Relaxed crystal structures

V4GaAlN2 (P-6m2), no spin, relaxed in r2SCAN:
{"group": "P-6m2", "cell": {"a": 2.861, "c": 12.975}, "sites": [["V", "2g", 0, 0, 0.3337], ["V", "2h", "1/3", "2/3", 0.1623], ["Ga", "1a", 0, 0, 0], ["Al", "1d", "1/3", "2/3", 0.5], ["N", "2i", "2/3", "1/3", 0.248]]}
